Relaxed structures from a DFT study of an N vacancy near the interface of pseudomorphic Al0.25Ga0.75N on GaN(0001)

They can include metastable forms and reference structures, such as a clean host or a free molecule. Learned potentials proposed many of the starting structures, and made any amorphous part.

A periodic cell (Al20Ga140N159, charge +1), relaxed in r2SCAN:
319
Lattice="12.7344 0 0 0 11.0283 0 0 0 25.7721" pbc="T T T"
N -0.001 1.84 0.716
N 3.183 1.838 0.671
N 6.366 1.84 0.715
N 9.55 1.838 0.669
N 1.589 4.594 0.717
N 4.776 4.594 0.716
N 7.956 4.594 0.715
N 11.143 4.594 0.716
N -0.001 7.352 0.671
N 3.183 7.354 0.716
N 6.366 7.352 0.669
N 9.55 7.354 0.715
N 1.593 10.108 0.716
N 4.773 10.108 0.715
N 7.96 10.108 0.714
N 11.14 10.108 0.715
Ga 1.596 0.922 1.337
Ga 4.77 0.921 1.336
Ga 7.963 0.921 1.336
Ga 11.136 0.921 1.336
Ga 3.183 3.67 1.337
Ga 6.366 3.676 1.348
Ga 9.549 3.67 1.336
Ga 12.733 3.676 1.348
Ga 1.586 6.436 1.337
Ga 4.78 6.436 1.336
Ga 7.953 6.436 1.335
Ga 11.146 6.436 1.336
Ga 3.183 9.19 1.348
Ga 6.366 9.184 1.335
Ga 9.549 9.19 1.347
Ga 12.733 9.184 1.336
N 1.592 0.92 3.298
N 4.772 0.92 3.296
N 7.959 0.92 3.295
N 11.139 0.92 3.296
N 3.182 3.674 3.299
N 6.366 3.676 3.304
N 9.549 3.674 3.296
N 12.733 3.676 3.306
N 1.589 6.434 3.299
N 4.776 6.434 3.297
N 7.956 6.434 3.295
N 11.143 6.434 3.297
N 3.182 9.189 3.304
N 6.366 9.188 3.295
N 9.549 9.19 3.302
N 12.733 9.187 3.297
Ga 3.183 1.837 3.93
Ga 6.367 1.836 3.927
Ga 9.549 1.837 3.931
Ga 12.732 1.835 3.927
Ga 1.591 4.595 3.925
Ga 4.775 4.595 3.927
Ga 7.959 4.596 3.927
Ga 11.139 4.595 3.926
Ga 3.183 7.351 3.927
Ga 6.367 7.353 3.93
Ga 9.549 7.352 3.926
Ga 12.732 7.352 3.93
Ga 1.59 10.108 3.927
Ga 4.776 10.109 3.927
Ga 7.957 10.11 3.927
Ga 11.141 10.109 3.927
N 3.182 1.838 5.894
N 6.366 1.837 5.888
N 9.55 1.838 5.89
N 12.733 1.837 5.892
N 1.591 4.595 5.894
N 4.773 4.594 5.892
N 7.958 4.595 5.888
N 11.141 4.595 5.891
N -0.001 7.351 5.893
N 3.182 7.351 5.892
N 6.366 7.352 5.888
N 9.549 7.352 5.886
N 1.59 10.108 5.888
N 4.774 10.109 5.888
N 7.957 10.109 5.886
N 11.142 10.109 5.888
Ga 1.59 0.916 6.517
Ga 4.777 0.917 6.519
Ga 7.957 0.918 6.519
Ga 11.139 0.917 6.518
Ga 3.185 3.675 6.508
Ga 6.368 3.674 6.518
Ga 9.547 3.675 6.518
Ga 12.73 3.674 6.507
Ga 1.591 6.435 6.508
Ga 4.777 6.434 6.517
Ga 7.958 6.433 6.518
Ga 11.137 6.434 6.517
Ga 3.183 9.191 6.518
Ga 6.367 9.191 6.518
Ga 9.548 9.19 6.518
Ga 12.732 9.192 6.518
N 1.59 0.916 8.477
N 4.772 0.92 8.479
N 7.957 0.92 8.477
N 11.143 0.919 8.479
N -0.001 3.676 8.495
N 3.179 3.677 8.494
N 6.364 3.676 8.482
N 9.55 3.676 8.479
N 1.59 6.429 8.493
N 4.775 6.433 8.477
N 7.957 6.433 8.477
N 11.139 6.433 8.476
N -0.001 9.187 8.478
N 3.181 9.187 8.481
N 6.365 9.192 8.477
N 9.55 9.191 8.479
Ga 1.589 4.594 9.048
Ga -0.001 1.826 9.109
Ga 3.181 1.828 9.107
Ga 6.367 1.836 9.111
Ga 9.548 1.837 9.109
Ga 4.781 4.601 9.109
Ga 7.959 4.597 9.111
Ga 11.131 4.602 9.108
Ga 3.192 7.353 9.109
Ga 6.369 7.355 9.108
Ga 9.546 7.354 9.111
Ga 12.723 7.354 9.107
Ga 1.589 10.105 9.11
Ga 4.776 10.109 9.111
Ga 7.956 10.111 9.112
Ga 11.141 10.108 9.11
N 6.363 1.836 11.069
N 9.553 1.838 11.063
N 0.013 1.85 11.066
N 3.169 1.854 11.062
N 4.753 4.599 11.068
N 7.96 4.597 11.069
N 11.158 4.6 11.066
N 0.007 7.331 11.062
N 3.174 7.329 11.067
N 6.363 7.353 11.063
N 9.552 7.35 11.068
N 1.589 10.108 11.068
N 4.768 10.111 11.069
N 7.955 10.111 11.069
N 11.152 10.109 11.069
Ga 1.592 0.913 11.715
Ga 4.775 0.92 11.713
Ga 7.959 0.919 11.711
Ga 11.138 0.92 11.712
Ga 3.187 3.672 11.716
Ga 6.368 3.671 11.701
Ga 9.549 3.669 11.712
Ga 12.731 3.675 11.701
Ga 1.589 6.434 11.715
Ga 4.782 6.437 11.715
Ga 7.956 6.437 11.711
Ga 11.136 6.437 11.715
Ga 0.003 9.187 11.714
Ga 3.179 9.19 11.703
Ga 6.366 9.191 11.711
Ga 9.549 9.193 11.699
N 0.01 3.682 13.631
N 6.364 3.677 13.642
N 3.181 9.186 13.643
N 9.551 9.192 13.643
N 1.622 0.933 13.666
N 4.741 0.938 13.665
N 7.989 0.939 13.666
N 11.114 0.939 13.665
N 3.173 3.645 13.657
N 9.553 3.641 13.665
N 1.56 6.438 13.657
N 4.807 6.451 13.667
N 7.927 6.452 13.667
N 11.171 6.451 13.666
N 0.001 9.15 13.666
N 6.365 9.156 13.667
Ga 0.002 1.832 14.289
Al 3.181 1.832 14.276
Ga 6.367 1.838 14.29
Al 9.55 1.838 14.277
Ga 1.591 4.594 14.307
Ga 4.78 4.6 14.291
Ga 7.958 4.597 14.289
Ga 11.138 4.6 14.289
Ga 3.19 7.352 14.291
Al 6.369 7.355 14.277
Ga 9.547 7.356 14.291
Al 12.727 7.351 14.276
Ga 1.591 10.104 14.293
Ga 4.775 10.108 14.29
Ga 7.959 10.111 14.29
Ga 11.141 10.108 14.29
N 3.183 1.841 16.162
N 9.551 1.838 16.165
N 0 1.877 16.237
N 6.366 1.873 16.24
N 1.56 4.577 16.245
N 4.803 4.576 16.238
N 7.928 4.577 16.239
N 11.176 4.576 16.236
N 0.003 7.35 16.163
N 3.181 7.386 16.238
N 6.366 7.352 16.166
N 9.551 7.388 16.241
N 1.622 10.092 16.241
N 4.742 10.091 16.24
N 7.989 10.091 16.241
N 11.112 10.091 16.24
Al 6.367 3.675 16.846
Al 3.183 9.19 16.847
Al 9.55 9.191 16.847
Ga 1.598 0.923 16.852
Ga 4.769 0.923 16.851
Ga 7.965 0.922 16.852
Ga 11.135 0.923 16.851
Ga 3.185 3.667 16.857
Ga 9.55 3.668 16.851
Al 12.733 3.675 16.851
Ga 1.585 6.438 16.857
Ga 4.782 6.437 16.852
Ga 7.952 6.437 16.852
Ga 11.149 6.437 16.852
Ga -0.001 9.182 16.852
Ga 6.367 9.183 16.852
N -0.001 3.676 18.736
N 6.366 3.676 18.734
N 3.183 9.189 18.734
N 9.55 9.19 18.735
N 1.624 0.938 18.803
N 4.741 0.938 18.803
N 7.991 0.938 18.804
N 11.11 0.938 18.803
N 3.183 3.638 18.806
N 9.551 3.638 18.803
N 1.558 6.452 18.806
N 4.807 6.452 18.804
N 7.925 6.452 18.804
N 11.176 6.452 18.803
N -0.001 9.151 18.803
N 6.366 9.152 18.804
Ga -0.001 1.844 19.415
Al 3.183 1.837 19.413
Ga 6.367 1.845 19.413
Al 9.55 1.838 19.411
Ga 1.585 4.591 19.416
Ga 4.781 4.592 19.415
Ga 7.952 4.591 19.413
Ga 11.147 4.592 19.415
Al -0.001 7.352 19.413
Ga 3.184 7.359 19.416
Al 6.367 7.352 19.412
Ga 9.55 7.359 19.413
Ga 1.597 10.105 19.414
Ga 4.769 10.105 19.413
Ga 7.964 10.106 19.413
Ga 11.136 10.105 19.413
N 3.183 1.838 21.299
N 9.55 1.838 21.298
N -0.001 7.352 21.3
N 6.366 7.352 21.299
N -0.001 1.876 21.369
N 6.366 1.876 21.368
N 1.558 4.576 21.37
N 4.807 4.576 21.369
N 7.925 4.575 21.368
N 11.175 4.576 21.369
N 3.183 7.39 21.37
N 9.55 7.39 21.368
N 1.624 10.09 21.368
N 4.741 10.09 21.368
N 7.991 10.09 21.368
N 11.109 10.09 21.368
Ga 1.598 0.922 21.976
Ga 4.768 0.922 21.975
Ga 7.965 0.923 21.974
Ga 11.135 0.922 21.975
Al -0.001 3.676 21.977
Ga 3.183 3.668 21.976
Al 6.366 3.676 21.976
Ga 9.55 3.668 21.975
Ga 1.584 6.437 21.976
Ga 4.782 6.437 21.976
Ga 7.952 6.437 21.974
Ga 11.148 6.437 21.976
Ga -0.001 9.182 21.975
Al 3.183 9.19 21.976
Ga 6.366 9.182 21.974
Al 9.55 9.19 21.975
N 1.626 0.939 23.932
N 4.74 0.939 23.931
N 7.993 0.939 23.93
N 11.107 0.939 23.931
N 3.183 3.636 23.932
N 9.55 3.636 23.931
N -0.001 3.676 23.869
N 6.366 3.676 23.868
N 1.556 6.453 23.932
N 4.809 6.453 23.931
N 7.923 6.453 23.93
N 11.177 6.453 23.931
N -0.001 9.15 23.931
N 6.366 9.15 23.93
N 3.182 9.19 23.868
N 9.55 9.19 23.867
Ga -0.001 1.842 24.533
Al 3.183 1.838 24.542
Ga 6.366 1.842 24.532
Al 9.55 1.838 24.541
Ga 1.587 4.592 24.534
Ga 4.778 4.593 24.533
Ga 7.954 4.593 24.532
Ga 11.145 4.593 24.533
Al -0.001 7.352 24.542
Ga 3.183 7.356 24.533
Al 6.366 7.352 24.541
Ga 9.55 7.356 24.532
Ga 1.595 10.107 24.533
Ga 4.771 10.107 24.532
Ga 7.962 10.107 24.532
Ga 11.138 10.107 24.532

A periodic cell (Al20Ga140N159, charge +3), relaxed in r2SCAN:
319
Lattice="12.7344 0 0 0 11.0283 0 0 0 25.7721" pbc="T T T"
N 3.183 1.84 0.675
N 6.367 1.84 0.714
N 9.549 1.838 0.669
N 12.732 1.841 0.721
N 1.589 4.594 0.725
N 4.775 4.593 0.72
N 7.956 4.595 0.714
N 11.144 4.593 0.72
N 0 7.352 0.675
N 3.181 7.354 0.721
N 6.367 7.353 0.669
N 9.549 7.354 0.714
N 1.592 10.108 0.715
N 4.773 10.108 0.715
N 7.959 10.108 0.714
N 11.139 10.108 0.715
Ga 1.595 0.92 1.325
Ga 4.772 0.921 1.326
Ga 7.963 0.921 1.327
Ga 11.133 0.921 1.326
Ga 3.183 3.671 1.333
Ga 6.368 3.675 1.337
Ga 9.547 3.669 1.326
Ga 12.733 3.676 1.345
Ga 1.585 6.436 1.333
Ga 4.782 6.437 1.325
Ga 7.953 6.436 1.327
Ga 11.143 6.437 1.325
Ga 3.183 9.193 1.338
Ga 6.367 9.185 1.327
Ga 9.548 9.19 1.339
Ga 12.732 9.187 1.326
N 1.592 0.917 3.292
N 4.775 0.919 3.291
N 7.959 0.92 3.291
N 11.135 0.918 3.291
N -0.001 3.676 3.317
N 3.181 3.674 3.31
N 6.368 3.674 3.298
N 9.546 3.672 3.29
N 1.588 6.433 3.31
N 4.779 6.436 3.291
N 7.955 6.434 3.291
N 11.139 6.436 3.291
N 3.183 9.193 3.299
N 6.367 9.188 3.291
N 9.548 9.19 3.299
N 12.732 9.191 3.292
Ga 3.185 1.827 3.905
Ga 6.368 1.836 3.911
Ga 9.546 1.837 3.915
Ga 12.73 1.825 3.901
Ga 1.591 4.595 3.914
Ga 4.784 4.6 3.901
Ga 7.958 4.597 3.911
Ga 11.129 4.6 3.901
Ga 3.192 7.358 3.901
Ga 6.37 7.354 3.915
Ga 9.545 7.354 3.911
Ga 12.723 7.359 3.905
Ga 1.589 10.107 3.91
Ga 4.779 10.109 3.911
Ga 7.957 10.11 3.912
Ga 11.137 10.109 3.911
N 3.185 1.821 5.878
N 6.367 1.838 5.881
N 9.547 1.838 5.883
N 12.729 1.82 5.876
N 1.59 4.595 5.943
N 4.788 4.601 5.876
N 7.957 4.598 5.88
N 11.125 4.601 5.875
N 3.195 7.362 5.877
N 6.368 7.353 5.882
N 9.547 7.352 5.879
N 12.72 7.362 5.878
N 1.59 10.107 5.882
N 4.779 10.108 5.881
N 7.957 10.11 5.88
N 11.136 10.108 5.881
Ga 3.228 3.65 6.437
Ga 12.686 3.649 6.435
Ga 1.59 6.486 6.437
Ga 1.59 0.911 6.496
Ga 4.787 0.911 6.498
Ga 7.957 0.915 6.501
Ga 11.128 0.91 6.498
Ga 6.377 3.672 6.497
Ga 9.537 3.672 6.497
Ga 4.784 6.438 6.496
Ga 7.957 6.435 6.5
Ga 11.13 6.438 6.496
Ga 3.188 9.201 6.498
Ga 6.371 9.189 6.5
Ga 9.543 9.189 6.5
Ga 12.726 9.202 6.498
N 1.59 0.918 8.472
N 4.776 0.919 8.469
N 7.956 0.918 8.469
N 11.138 0.918 8.469
N 3.204 3.662 8.466
N 6.365 3.675 8.472
N 9.548 3.675 8.468
N 12.708 3.661 8.468
N 4.773 6.433 8.471
N 7.957 6.434 8.467
N 11.14 6.433 8.47
N 1.59 6.459 8.466
N 3.181 9.191 8.473
N 6.367 9.188 8.467
N 9.546 9.188 8.469
N 12.733 9.192 8.471
Ga 1.589 4.594 8.598
Ga 3.185 1.817 9.077
Ga 6.371 1.835 9.092
Ga 9.543 1.836 9.09
Ga 12.729 1.815 9.078
Ga 4.79 4.605 9.078
Ga 7.958 4.601 9.082
Ga 11.12 4.605 9.077
Ga 3.2 7.361 9.079
Ga 6.373 7.356 9.094
Ga 9.541 7.355 9.096
Ga 12.714 7.362 9.077
Ga 1.589 10.106 9.094
Ga 4.785 10.107 9.083
Ga 7.956 10.109 9.096
Ga 11.132 10.106 9.082
N 3.177 1.823 11.047
N 7.959 4.612 11.049
N 11.131 4.611 11.049
N 12.719 7.353 11.046
N 4.789 10.102 11.049
N 11.13 10.102 11.049
N 0.002 1.817 11.05
N 6.366 1.84 11.06
N 9.548 1.843 11.055
N 4.775 4.611 11.052
N 3.196 7.349 11.052
N 6.362 7.348 11.056
N 9.553 7.346 11.06
N 1.588 10.112 11.064
N 7.955 10.109 11.059
Ga 1.592 0.908 11.731
Ga 4.817 0.877 11.713
Ga 7.958 0.91 11.709
Ga 11.094 0.877 11.711
Ga 6.418 3.67 11.7
Ga 9.496 3.668 11.711
Ga 4.795 6.446 11.73
Ga 7.956 6.445 11.711
Ga 11.123 6.445 11.73
Ga 3.206 9.24 11.702
Ga 6.38 9.181 11.71
Ga 9.534 9.182 11.698
Ga 12.708 9.238 11.714
Ga 3.513 3.483 11.832
Ga 12.405 3.486 11.815
Ga 1.589 6.814 11.833
N 6.364 3.678 13.635
N 12.732 3.674 13.643
N 3.183 9.187 13.637
N 9.549 9.192 13.638
N 1.622 0.932 13.67
N 4.741 0.938 13.659
N 7.989 0.94 13.66
N 11.114 0.939 13.659
N 3.189 3.635 13.673
N 9.553 3.643 13.658
N 1.56 6.458 13.673
N 4.808 6.452 13.671
N 7.927 6.451 13.663
N 11.171 6.453 13.67
N 6.366 9.156 13.662
N 12.732 9.151 13.66
Ga 0.002 1.803 14.328
Al 3.182 1.804 14.313
Ga 6.372 1.837 14.303
Al 9.546 1.837 14.286
Ga 1.592 4.595 14.294
Ga 4.809 4.617 14.332
Ga 7.958 4.602 14.305
Ga 11.113 4.617 14.327
Ga 3.219 7.368 14.333
Al 6.378 7.36 14.289
Ga 9.538 7.362 14.304
Al 12.702 7.365 14.313
Ga 1.591 10.098 14.309
Ga 4.784 10.106 14.306
Ga 7.958 10.113 14.299
Ga 11.131 10.106 14.305
N 3.183 1.838 16.177
N 9.552 1.839 16.166
N 0 1.874 16.249
N 6.366 1.875 16.241
N 1.56 4.577 16.22
N 7.927 4.577 16.242
N 11.174 4.578 16.249
N -0.001 7.352 16.177
N 6.366 7.352 16.169
N 9.55 7.388 16.243
N 1.622 10.091 16.244
N 4.742 10.092 16.243
N 7.989 10.092 16.24
N 11.112 10.092 16.243
N 4.806 4.578 16.253
N 3.184 7.388 16.253
Ga 1.599 0.919 16.878
Ga 4.774 0.921 16.872
Ga 7.965 0.922 16.865
Ga 11.129 0.922 16.872
Al -0.001 3.677 16.863
Ga 3.183 3.668 16.872
Al 6.371 3.673 16.866
Ga 9.546 3.664 16.871
Ga 1.583 6.438 16.873
Ga 4.789 6.441 16.879
Ga 7.952 6.438 16.869
Ga 11.143 6.441 16.877
Al 3.184 9.195 16.868
Ga 6.369 9.184 16.867
Al 9.548 9.191 16.86
Ga 12.732 9.187 16.875
N 0.002 3.678 18.738
N 6.366 3.676 18.742
N 3.182 9.191 18.744
N 9.55 9.191 18.739
N 1.624 0.938 18.813
N 4.742 0.939 18.811
N 7.992 0.939 18.807
N 11.109 0.939 18.81
N 3.181 3.639 18.808
N 9.551 3.639 18.81
N 1.558 6.45 18.808
N 4.808 6.453 18.814
N 7.925 6.452 18.809
N 11.175 6.452 18.812
N 0 9.152 18.812
N 6.366 9.153 18.808
Al 3.184 1.838 19.426
Ga 6.368 1.845 19.428
Al 9.549 1.838 19.424
Ga 12.733 1.846 19.429
Ga 1.585 4.591 19.433
Ga 4.782 4.591 19.43
Ga 7.952 4.593 19.429
Ga 11.148 4.591 19.429
Al -0.001 7.352 19.426
Ga 3.183 7.36 19.431
Al 6.368 7.354 19.426
Ga 9.549 7.361 19.428
Ga 1.597 10.105 19.433
Ga 4.77 10.106 19.429
Ga 7.965 10.107 19.425
Ga 11.134 10.106 19.429
N 3.183 1.839 21.306
N 9.55 1.838 21.305
N 0 7.352 21.306
N 6.366 7.352 21.306
N -0.001 1.877 21.375
N 6.366 1.876 21.375
N 1.558 4.576 21.377
N 4.806 4.576 21.376
N 7.926 4.576 21.375
N 11.175 4.576 21.375
N 3.182 7.39 21.376
N 9.55 7.39 21.375
N 1.624 10.091 21.378
N 4.742 10.091 21.375
N 7.991 10.091 21.372
N 11.109 10.091 21.375
Ga 1.598 0.924 21.985
Ga 4.768 0.923 21.983
Ga 7.965 0.923 21.982
Ga 11.135 0.923 21.983
Al -0.001 3.676 21.986
Ga 3.183 3.668 21.986
Al 6.366 3.676 21.983
Ga 9.55 3.668 21.983
Ga 1.584 6.437 21.986
Ga 4.782 6.437 21.984
Ga 7.952 6.437 21.983
Ga 11.149 6.437 21.984
Al 3.183 9.19 21.985
Ga 6.367 9.183 21.982
Al 9.549 9.191 21.982
Ga 12.733 9.182 21.984
N 1.625 0.94 23.938
N 4.739 0.94 23.936
N 7.993 0.939 23.934
N 11.108 0.94 23.936
N 3.182 3.637 23.939
N 9.55 3.636 23.935
N -0.001 3.677 23.876
N 6.365 3.677 23.873
N 1.556 6.452 23.939
N 4.808 6.453 23.937
N 7.923 6.453 23.934
N 11.177 6.453 23.937
N -0.001 9.149 23.936
N 3.182 9.189 23.874
N 6.366 9.151 23.934
N 9.549 9.191 23.871
Al 3.183 1.839 24.545
Ga 6.367 1.842 24.532
Al 9.549 1.838 24.541
Ga 12.733 1.843 24.535
Ga 1.587 4.593 24.538
Ga 4.778 4.593 24.535
Ga 7.954 4.594 24.532
Ga 11.145 4.593 24.535
Al -0.001 7.352 24.545
Ga 3.182 7.356 24.535
Al 6.367 7.353 24.541
Ga 9.549 7.357 24.532
Ga 1.594 10.107 24.532
Ga 4.771 10.107 24.532
Ga 7.962 10.107 24.532
Ga 11.137 10.107 24.532

A periodic cell (Al20Ga140N159, charge +3), relaxed in HSE06:
319
Lattice="12.7344 0 0 0 11.0283 0 0 0 25.7721" pbc="T T T"
N 3.183 1.84 0.677
N 6.367 1.84 0.714
N 9.549 1.838 0.67
N 12.732 1.842 0.721
N 1.589 4.594 0.726
N 4.775 4.593 0.721
N 7.956 4.595 0.714
N 11.144 4.593 0.721
N 0 7.352 0.677
N 3.181 7.354 0.721
N 6.367 7.353 0.67
N 9.549 7.355 0.714
N 1.592 10.108 0.715
N 4.773 10.108 0.714
N 7.96 10.108 0.714
N 11.139 10.108 0.714
Ga 1.595 0.92 1.323
Ga 4.773 0.921 1.324
Ga 7.962 0.921 1.325
Ga 11.133 0.921 1.324
Ga 3.183 3.671 1.331
Ga 6.368 3.675 1.337
Ga 9.547 3.669 1.323
Ga 12.733 3.677 1.345
Ga 1.586 6.436 1.332
Ga 4.782 6.438 1.323
Ga 7.953 6.436 1.325
Ga 11.143 6.438 1.323
Ga 3.183 9.193 1.337
Ga 6.367 9.185 1.325
Ga 9.548 9.191 1.338
Ga 12.732 9.188 1.324
N 1.592 0.917 3.291
N 4.776 0.919 3.29
N 7.959 0.92 3.291
N 11.135 0.919 3.29
N -0.001 3.677 3.32
N 3.181 3.675 3.312
N 6.368 3.675 3.298
N 9.546 3.672 3.289
N 1.588 6.433 3.312
N 4.779 6.436 3.29
N 7.955 6.434 3.291
N 11.139 6.436 3.29
N 3.183 9.194 3.299
N 6.367 9.188 3.291
N 9.548 9.191 3.299
N 12.732 9.192 3.291
Ga 3.185 1.826 3.903
Ga 6.369 1.836 3.91
Ga 9.546 1.837 3.913
Ga 12.73 1.825 3.899
Ga 1.591 4.596 3.914
Ga 4.785 4.601 3.899
Ga 7.958 4.597 3.909
Ga 11.128 4.601 3.899
Ga 3.193 7.359 3.899
Ga 6.37 7.355 3.913
Ga 9.545 7.354 3.91
Ga 12.722 7.36 3.903
Ga 1.589 10.107 3.909
Ga 4.779 10.109 3.91
Ga 7.957 10.111 3.911
Ga 11.137 10.109 3.909
N 3.186 1.82 5.877
N 6.367 1.839 5.881
N 9.547 1.839 5.883
N 12.729 1.819 5.875
N 4.789 4.602 5.875
N 7.957 4.598 5.88
N 11.124 4.602 5.874
N 3.196 7.363 5.875
N 6.368 7.353 5.882
N 9.547 7.353 5.88
N 12.719 7.364 5.877
N 1.59 10.107 5.883
N 4.779 10.108 5.881
N 7.957 10.11 5.88
N 11.136 10.108 5.881
N 1.59 4.595 5.954
Ga 3.233 3.647 6.434
Ga 12.68 3.646 6.432
Ga 1.59 6.492 6.434
Ga 1.59 0.911 6.495
Ga 4.787 0.91 6.497
Ga 7.957 0.915 6.5
Ga 11.127 0.91 6.497
Ga 6.378 3.673 6.496
Ga 9.536 3.673 6.496
Ga 4.784 6.439 6.496
Ga 7.957 6.435 6.499
Ga 11.13 6.439 6.495
Ga 3.188 9.202 6.497
Ga 6.371 9.189 6.499
Ga 9.543 9.189 6.498
Ga 12.726 9.203 6.497
N 1.59 0.92 8.473
N 4.776 0.919 8.47
N 7.957 0.918 8.47
N 11.138 0.919 8.469
N 3.204 3.663 8.463
N 6.364 3.676 8.472
N 9.548 3.676 8.469
N 12.708 3.662 8.465
N 4.772 6.433 8.472
N 7.957 6.435 8.468
N 11.141 6.433 8.471
N 1.59 6.46 8.463
N 3.181 9.192 8.474
N 6.368 9.188 8.467
N 9.546 9.188 8.47
N 12.733 9.192 8.472
Ga 1.589 4.595 8.561
Ga 3.185 1.819 9.076
Ga 6.371 1.835 9.092
Ga 9.543 1.837 9.089
Ga 12.729 1.816 9.077
Ga 4.789 4.605 9.078
Ga 7.958 4.602 9.081
Ga 11.121 4.605 9.076
Ga 3.198 7.36 9.078
Ga 6.373 7.356 9.094
Ga 9.542 7.355 9.096
Ga 12.716 7.362 9.076
Ga 1.589 10.106 9.093
Ga 4.785 10.107 9.082
Ga 7.956 10.11 9.096
Ga 11.131 10.107 9.082
N 3.178 1.823 11.049
N 7.959 4.614 11.049
N 12.72 7.354 11.049
N 4.791 10.102 11.05
N 11.128 10.102 11.049
N 0.001 1.818 11.053
N 6.365 1.841 11.062
N 9.549 1.844 11.056
N 4.774 4.609 11.054
N 11.132 4.61 11.052
N 6.362 7.348 11.057
N 9.553 7.345 11.062
N 3.195 7.35 11.055
N 1.588 10.112 11.066
N 7.955 10.11 11.06
Ga 1.592 0.909 11.732
Ga 4.818 0.875 11.712
Ga 7.959 0.91 11.709
Ga 11.092 0.875 11.71
Ga 6.42 3.672 11.698
Ga 9.493 3.67 11.71
Ga 4.795 6.446 11.731
Ga 7.956 6.446 11.711
Ga 11.124 6.446 11.731
Ga 3.209 9.242 11.7
Ga 6.381 9.179 11.71
Ga 9.534 9.181 11.698
Ga 12.705 9.24 11.713
Ga 3.529 3.473 11.842
Ga 12.388 3.477 11.823
Ga 1.588 6.835 11.842
N 6.363 3.679 13.636
N 12.732 3.674 13.644
N 3.183 9.187 13.637
N 9.549 9.192 13.639
N 1.621 0.933 13.672
N 4.742 0.938 13.659
N 7.988 0.94 13.661
N 11.115 0.939 13.659
N 3.189 3.637 13.675
N 9.554 3.645 13.659
N 1.561 6.458 13.676
N 4.806 6.452 13.673
N 7.928 6.451 13.664
N 11.17 6.452 13.672
N 6.366 9.157 13.663
N 12.733 9.152 13.66
Ga 0.001 1.805 14.332
Al 3.182 1.804 14.315
Ga 6.372 1.839 14.303
Al 9.546 1.838 14.286
Ga 1.591 4.595 14.296
Ga 4.81 4.617 14.336
Ga 7.957 4.601 14.306
Ga 11.115 4.617 14.331
Ga 3.22 7.371 14.336
Al 6.378 7.361 14.289
Ga 9.538 7.363 14.305
Al 12.701 7.365 14.316
Ga 1.593 10.098 14.31
Ga 4.782 10.106 14.307
Ga 7.96 10.112 14.3
Ga 11.13 10.105 14.307
N 3.182 1.838 16.18
N 9.552 1.84 16.166
N 6.366 1.875 16.242
N 1.561 4.578 16.222
N 7.928 4.577 16.244
N -0.001 7.353 16.18
N 6.366 7.353 16.17
N 9.55 7.388 16.245
N 1.621 10.091 16.246
N 4.743 10.093 16.244
N 7.989 10.093 16.242
N 11.113 10.093 16.244
N 0.001 1.873 16.252
N 4.805 4.579 16.256
N 11.173 4.579 16.252
N 3.184 7.388 16.256
Ga 1.599 0.919 16.88
Ga 4.773 0.922 16.873
Ga 7.966 0.923 16.865
Ga 11.127 0.923 16.873
Al -0.001 3.677 16.865
Ga 3.183 3.667 16.874
Al 6.371 3.673 16.867
Ga 9.546 3.663 16.872
Ga 1.582 6.439 16.874
Ga 4.79 6.442 16.881
Ga 7.95 6.439 16.869
Ga 11.143 6.442 16.879
Al 3.184 9.196 16.87
Ga 6.369 9.183 16.867
Al 9.548 9.192 16.861
Ga 12.732 9.187 16.876
N 0.002 3.678 18.741
N 6.366 3.677 18.744
N 3.182 9.191 18.746
N 9.55 9.191 18.741
N 1.623 0.938 18.815
N 4.743 0.939 18.812
N 7.991 0.939 18.808
N 11.11 0.939 18.811
N 3.181 3.641 18.81
N 9.55 3.64 18.811
N 1.559 6.45 18.81
N 4.807 6.453 18.816
N 7.926 6.452 18.811
N 11.174 6.452 18.814
N 0 9.154 18.814
N 6.366 9.154 18.809
Al 3.184 1.839 19.427
Ga 6.368 1.846 19.429
Al 9.549 1.838 19.425
Ga 12.733 1.848 19.43
Ga 1.584 4.591 19.434
Ga 4.783 4.591 19.431
Ga 7.951 4.592 19.429
Ga 11.149 4.591 19.43
Al -0.001 7.353 19.427
Ga 3.183 7.362 19.431
Al 6.368 7.354 19.426
Ga 9.549 7.363 19.429
Ga 1.598 10.105 19.433
Ga 4.769 10.105 19.43
Ga 7.966 10.107 19.425
Ga 11.133 10.106 19.429
N 3.183 1.84 21.308
N 9.55 1.839 21.306
N 0 7.352 21.308
N 6.366 7.353 21.307
N -0.001 1.877 21.376
N 6.366 1.876 21.375
N 1.559 4.577 21.378
N 4.806 4.577 21.377
N 7.926 4.577 21.376
N 11.175 4.577 21.376
N 3.182 7.389 21.377
N 9.55 7.39 21.375
N 1.623 10.092 21.379
N 4.742 10.091 21.376
N 7.99 10.091 21.373
N 11.11 10.091 21.376
Ga 1.599 0.925 21.985
Ga 4.767 0.924 21.983
Ga 7.966 0.924 21.982
Ga 11.134 0.924 21.983
Al -0.001 3.677 21.986
Ga 3.183 3.668 21.986
Al 6.366 3.676 21.983
Ga 9.55 3.667 21.983
Ga 1.583 6.438 21.987
Ga 4.782 6.438 21.984
Ga 7.95 6.438 21.982
Ga 11.149 6.438 21.984
Al 3.183 9.191 21.985
Ga 6.367 9.182 21.982
Al 9.549 9.191 21.982
Ga 12.733 9.181 21.984
N 1.625 0.94 23.938
N 4.739 0.94 23.936
N 7.992 0.939 23.934
N 11.108 0.94 23.936
N 3.182 3.638 23.939
N 9.55 3.638 23.936
N 0 3.677 23.877
N 6.365 3.677 23.874
N 1.557 6.452 23.94
N 4.808 6.453 23.938
N 7.924 6.453 23.934
N 11.176 6.453 23.937
N 3.183 9.19 23.875
N 6.366 9.152 23.934
N 9.549 9.191 23.872
N 12.733 9.15 23.937
Al 3.183 1.839 24.544
Ga 6.367 1.843 24.531
Al 9.549 1.838 24.541
Ga 12.733 1.844 24.535
Ga 1.586 4.593 24.537
Ga 4.779 4.593 24.534
Ga 7.954 4.594 24.53
Ga 11.146 4.593 24.534
Al -0.001 7.352 24.544
Ga 3.182 7.357 24.535
Al 6.367 7.353 24.541
Ga 9.549 7.358 24.53
Ga 1.595 10.107 24.531
Ga 4.771 10.107 24.531
Ga 7.962 10.107 24.531
Ga 11.136 10.107 24.531
